Relaxed point defects in Ge2SeTe (R3m)

Each is one defect in a periodic cell, named by the atoms that it adds and removes. Nearby atoms may have rearranged, and its site needn't be the most stable one. Unless it was free, the lattice is the bulk crystal's, which may come from another functional.

Ge in place of one Te atom (Ge25Se12Te11, charge -2), relaxed in r2SCAN+rVV10:
48
Lattice="-8.0966 2.3373 -7.0538 -2.0242 -8.1805 -7.0538 -10.1208 1.1686 7.0538" pbc="T T T"
Ge -9.955 -5.753 -13.871
Ge -9.982 -3.645 -10.503
Se -12.058 -2.334 -9.15
Se -8.059 -2.29 -9.158
Se -10.076 -5.804 -9.112
Se -6.014 -5.818 -9.147
Ge -12.213 -4.676 -7.074
Ge -8.145 -4.71 -7.035
Ge -4.075 -4.699 -7.017
Ge -10.149 -1.185 -7.033
Ge -6.099 -1.198 -7.017
Ge -16.459 -4.588 -6.841
Te -8.081 -7.007 -5.526
Te -4.025 -6.993 -5.494
Te -14.173 -3.487 -5.534
Te -10.104 -3.491 -5.523
Te -6.051 -3.501 -5.504
Te -12.119 0.013 -5.508
Te -8.06 0.011 -5.491
Ge -18.219 -3.504 -5.356
Ge -16.443 -2.482 -3.498
Ge -6.112 1.347 -3.428
Ge -14.168 -5.879 -3.344
Ge -10.137 -5.857 -3.315
Ge -6.062 -5.856 -3.297
Ge -12.227 -2.356 -3.333
Ge -4.072 -2.354 -3.32
Ge -8.102 -2.322 -3.302
Ge -14.215 1.114 -3.321
Ge -10.181 1.13 -3.344
Se -12.09 -4.64 -2.077
Se -14.124 -1.136 -2.084
Se -10.077 -1.122 -2.074
Se -6.023 -1.081 -2.102
Se -1.957 -1.12 -2.075
Se -16.127 2.381 -2.069
Se -12.085 2.36 -2.067
Se -8.043 -4.634 -2.036
Ge -6.116 -3.54 -0.025
Ge -8.138 -0.068 -0.01
Ge -12.206 -0.035 -0.03
Ge -4.078 -0.031 0.018
Ge -10.163 -3.771 0.214
Te -12.125 -2.323 1.549
Te -8.076 -2.347 1.53
Te -14.158 1.179 1.545
Te -10.102 1.183 1.504
Ge -10.156 -1.16 3.71

Te in place of one Ge atom (Ge45Se23Te24, charge +2), relaxed in r2SCAN+rVV10:
92
Lattice="-12.1449 2.3373 -7.0538 0 -2.3373 -14.1075 -10.1208 -10.5178 0" pbc="T T T"
Te -12.138 0.003 -21.088
Te -20.149 -9.304 -19.554
Te -12.151 -2.503 -19.536
Ge -14.166 -8.195 -17.492
Ge -16.188 -4.66 -17.485
Ge -6.052 -1.152 -17.477
Ge -18.205 -8.169 -17.408
Ge -12.144 -4.668 -17.406
Ge -10.105 -1.157 -17.442
Se -14.175 -10.514 -16.155
Se -16.213 -7.021 -16.163
Se -18.223 -10.516 -16.138
Se -12.158 -7.038 -16.131
Se -14.164 -3.52 -16.149
Se -10.152 -3.53 -16.139
Se -6.077 -3.503 -16.142
Se -12.154 -0.011 -16.135
Ge -12.145 -9.275 -14.159
Ge -8.086 -9.28 -14.164
Ge -4.102 -2.364 -14.18
Ge -20.233 -9.342 -14.123
Ge -16.188 -9.337 -14.139
Ge -18.202 -5.837 -14.122
Ge -14.179 -5.818 -14.111
Ge -10.107 -5.81 -14.106
Ge -6.078 -5.83 -14.126
Ge -12.147 -2.314 -14.113
Ge -8.108 -2.33 -14.108
Te -18.216 -8.183 -12.575
Te -14.18 -8.171 -12.588
Te -10.132 -8.183 -12.58
Te -6.079 -8.177 -12.585
Te -16.205 -4.668 -12.562
Te -12.159 -4.674 -12.562
Te -8.104 -4.673 -12.552
Te -4.064 -4.683 -12.589
Te -14.184 -1.171 -12.557
Te -10.135 -1.17 -12.558
Te -6.09 -1.173 -12.591
Te -12.293 -11.623 -12.488
Ge -10.097 -10.509 -10.384
Ge -20.209 -6.999 -10.435
Ge -16.186 -6.985 -10.421
Ge -12.147 -6.988 -10.41
Ge -8.081 -6.99 -10.409
Ge -14.161 -3.493 -10.4
Ge -10.113 -3.517 -10.405
Ge -6.053 -3.511 -10.412
Ge -2.008 -3.501 -10.396
Ge -12.137 -0.023 -10.415
Ge -8.064 -0.036 -10.412
Ge -14.155 -10.519 -10.337
Se -16.209 -9.358 -9.071
Se -12.161 -9.366 -9.089
Se -8.095 -9.351 -9.071
Se -18.214 -5.857 -9.098
Se -10.122 -5.852 -9.086
Se -14.175 -5.846 -9.094
Se -6.067 -5.844 -9.107
Se -12.147 -2.35 -9.082
Se -16.206 -2.333 -9.069
Se -8.098 -2.346 -9.074
Se -4.047 -2.34 -9.082
Se -10.088 1.146 -9.111
Ge -18.159 -8.212 -7.117
Ge -14.143 -8.173 -7.067
Ge -10.102 -8.181 -7.059
Ge -16.197 -4.677 -7.088
Ge -12.144 -4.676 -7.091
Ge -8.087 -4.686 -7.074
Ge -4.041 -4.661 -7.052
Ge -14.209 -1.212 -7.125
Ge -10.062 -1.199 -7.104
Ge -6.044 -1.181 -7.063
Ge -2.013 -1.155 -7.058
Te -10.121 -10.521 -5.503
Te -16.197 -7.032 -5.535
Te -12.147 -7.012 -5.517
Te -8.094 -7.021 -5.512
Te -14.197 -3.531 -5.543
Te -10.116 -3.53 -5.527
Te -6.069 -3.526 -5.497
Te -8.091 -0.014 -5.522
Te -4.054 0 -5.511
Ge -12.149 -9.336 -3.384
Ge -6.076 -5.856 -3.353
Ge -10.108 -5.82 -3.358
Ge -4.082 -2.348 -3.352
Ge -8.108 -2.334 -3.345
Se -10.127 -8.162 -2.057
Se -8.112 -4.699 -2.028
Se -2.038 -1.174 -2.042
